Relaxed structures from a DFT study of the aqueous equilibrium [Cu(H2O)6]²⁺ + C6H5O⁻ ⇌ [Cu(C6H5O)(H2O)5]⁺ + H2O; ligand, in any protonation state: phenolate

They can include metastable forms and fragments. Learned potentials proposed many of the starting structures.

A dissolved species (6 C, 1 Cu, 15 H and 6 O atoms, charge +1, doublet), relaxed in B3LYP-D4 in a continuum of water:
28
pbc="F F F"
Cu 1.446 0.127 -0.528
O 0.337 -1.263 0.156
C -0.929 -0.974 0.461
C -1.966 -1.167 -0.483
C -3.288 -0.865 -0.157
C -3.613 -0.358 1.109
C -2.595 -0.163 2.053
C -1.269 -0.465 1.738
H -1.708 -1.56 -1.47
H -4.076 -1.023 -0.899
H -4.649 -0.12 1.359
H -2.839 0.229 3.044
H -0.472 -0.318 2.472
O 0.023 1.787 -0.242
O 2.789 1.487 -1.272
O 0.679 -0.012 -2.654
O 2.377 0.523 1.506
O 2.953 -1.409 -0.998
H 2.822 -2.204 -0.456
H 1.872 -0.013 2.139
H 0.946 -0.861 -3.041
H -0.605 1.603 0.477
H 2.439 1.965 -2.042
H -0.291 -0.045 -2.643
H 3.047 2.175 -0.636
H 3.861 -1.123 -0.809
H 0.467 2.611 0.017
H 2.24 1.438 1.8

A dissolved species (6 C, 1 Cu, 13 H and 5 O atoms, charge +1, doublet), relaxed in B3LYP-D4 in a continuum of water:
25
pbc="F F F"
Cu 1.352 -0.642 -0.965
O 0.484 -1.157 0.649
C -0.608 -0.513 1.065
C -0.503 0.624 1.901
C -1.649 1.286 2.344
C -2.923 0.837 1.967
C -3.039 -0.291 1.145
C -1.899 -0.962 0.697
H 0.491 0.967 2.198
H -1.549 2.162 2.991
H -3.816 1.36 2.316
H -4.028 -0.653 0.852
H -1.986 -1.852 0.067
O 3.085 -1.537 -0.225
O 2.356 -0.48 -2.742
O 1.755 1.514 -0.486
O -0.401 -0.418 -2.074
H -0.395 0.345 -2.676
H 3.273 -0.171 -2.652
H 3.527 -2.149 -0.837
H 1.774 2.079 -1.275
H 1.943 0.121 -3.386
H -1.193 -0.304 -1.519
H 2.883 -2.061 0.568
H 1.066 1.898 0.08

A dissolved species (6 C, 1 Cu, 15 H and 6 O atoms, charge +1, doublet), relaxed in B3LYP-D4 in a continuum of water:
28
pbc="F F F"
Cu -1.297 0.303 -0.807
O -0.647 0.504 0.976
C 0.596 0.134 1.284
C 0.871 -1.176 1.744
C 2.174 -1.555 2.072
C 3.234 -0.646 1.951
C 2.974 0.656 1.504
C 1.674 1.047 1.175
H 0.042 -1.881 1.847
H 2.365 -2.572 2.427
H 4.252 -0.949 2.207
H 3.792 1.376 1.414
H 1.466 2.066 0.839
O -3.238 -0.165 0.029
O -0.744 -1.913 -1.112
O 0.551 0.823 -1.792
O -1.962 2.513 -0.985
O -2.177 0.123 -2.653
H -1.471 -2.491 -0.831
H -3.749 -0.794 -0.505
H -1.197 3.104 -0.893
H -2.2 0.97 -3.128
H 1.299 0.818 -1.17
H -3.137 -0.59 0.897
H -0.008 -2.147 -0.524
H -1.709 -0.493 -3.242
H -2.543 2.752 -0.245
H 0.79 0.181 -2.48

A dissolved species (6 C, 1 Cu, 13 H and 5 O atoms, charge +1, doublet), relaxed in B3LYP-D4 in a continuum of water:
25
pbc="F F F"
Cu -0.075 -1.705 0.524
O 0.978 -0.715 -0.719
C 0.929 0.618 -0.732
C -0.018 1.301 -1.531
C -0.061 2.695 -1.544
C 0.834 3.444 -0.766
C 1.781 2.779 0.023
C 1.833 1.384 0.044
H -0.709 0.715 -2.143
H -0.8 3.206 -2.167
H 0.795 4.536 -0.778
H 2.489 3.354 0.627
H 2.58 0.861 0.648
O 0.111 -3.328 -0.758
O 0.251 -0.418 2.117
O -0.832 -3.021 1.898
O -2.151 -0.922 0.067
H 0.569 0.458 1.833
H -1.372 -3.736 1.52
H -2.111 -0.133 -0.497
H 0.249 -3.027 -1.672
H -0.651 -3.93 -0.793
H -1.387 -2.613 2.583
H -0.542 -0.246 2.652
H -2.688 -1.556 -0.434

A dissolved species with 12 outer waters (6 C, 1 Cu, 39 H and 18 O atoms, charge +1, doublet), relaxed in B3LYP-D4 in a continuum of water:
64
pbc="F F F"
Cu 0.787 0.313 -0.233
O -0.18 -1.018 0.867
C -1.465 -1.343 0.603
C -1.775 -2.308 -0.376
C -3.104 -2.633 -0.654
C -4.15 -2.011 0.039
C -3.846 -1.067 1.028
C -2.52 -0.734 1.31
H -0.963 -2.786 -0.923
H -3.325 -3.379 -1.422
H -5.189 -2.265 -0.183
H -4.652 -0.579 1.584
H -2.288 0.007 2.075
O -0.907 1.995 0.232
O 1.865 1.676 -1.304
O -0.148 -0.11 -1.977
O 1.907 0.937 1.403
O 2.591 -1.294 -0.802
H 2.381 -2.013 -0.162
H 1.489 0.658 2.255
H 0.047 -1.027 -2.294
H -1.68 1.635 -0.253
H 1.282 2.149 -1.958
H -1.124 0.023 -1.903
H 2.189 2.386 -0.706
H 3.387 -0.849 -0.44
H -1.12 1.99 1.196
H 1.973 1.922 1.398
O 0.341 3.244 -2.898
H -0.524 2.929 -3.238
H 0.117 3.836 -2.148
O 1.46 -3.129 0.9
H 1.778 -3.273 1.82
H 0.801 -2.385 0.95
O -0.077 4.45 -0.405
H -0.508 3.59 -0.143
H -0.675 5.156 -0.117
O -2.639 0.871 -1.628
H -2.697 1.41 -2.449
H -3.459 0.361 -1.553
O 1.023 -2.407 -2.809
H 0.843 -3.254 -2.339
H 1.766 -2.025 -2.295
O 4.48 0.222 0.581
H 4.998 -0.273 1.234
H 3.659 0.487 1.05
O 2.225 3.535 0.724
H 1.451 4.069 0.421
H 2.938 4.157 0.931
O 0.733 -4.706 -1.221
H 1.019 -4.242 -0.396
H 1.439 -5.341 -1.412
O -2.203 2.398 -3.863
H -2.133 1.867 -4.673
H -2.77 3.147 -4.106
O 2.363 -3.486 3.506
H 2.795 -2.686 3.846
H 1.632 -3.645 4.124
O 0.339 -0.132 3.297
H 0.557 -0.807 3.956
H 0.065 -0.607 2.461
O -1.213 2.13 2.973
H -0.673 1.358 3.256
H -0.714 2.907 3.265
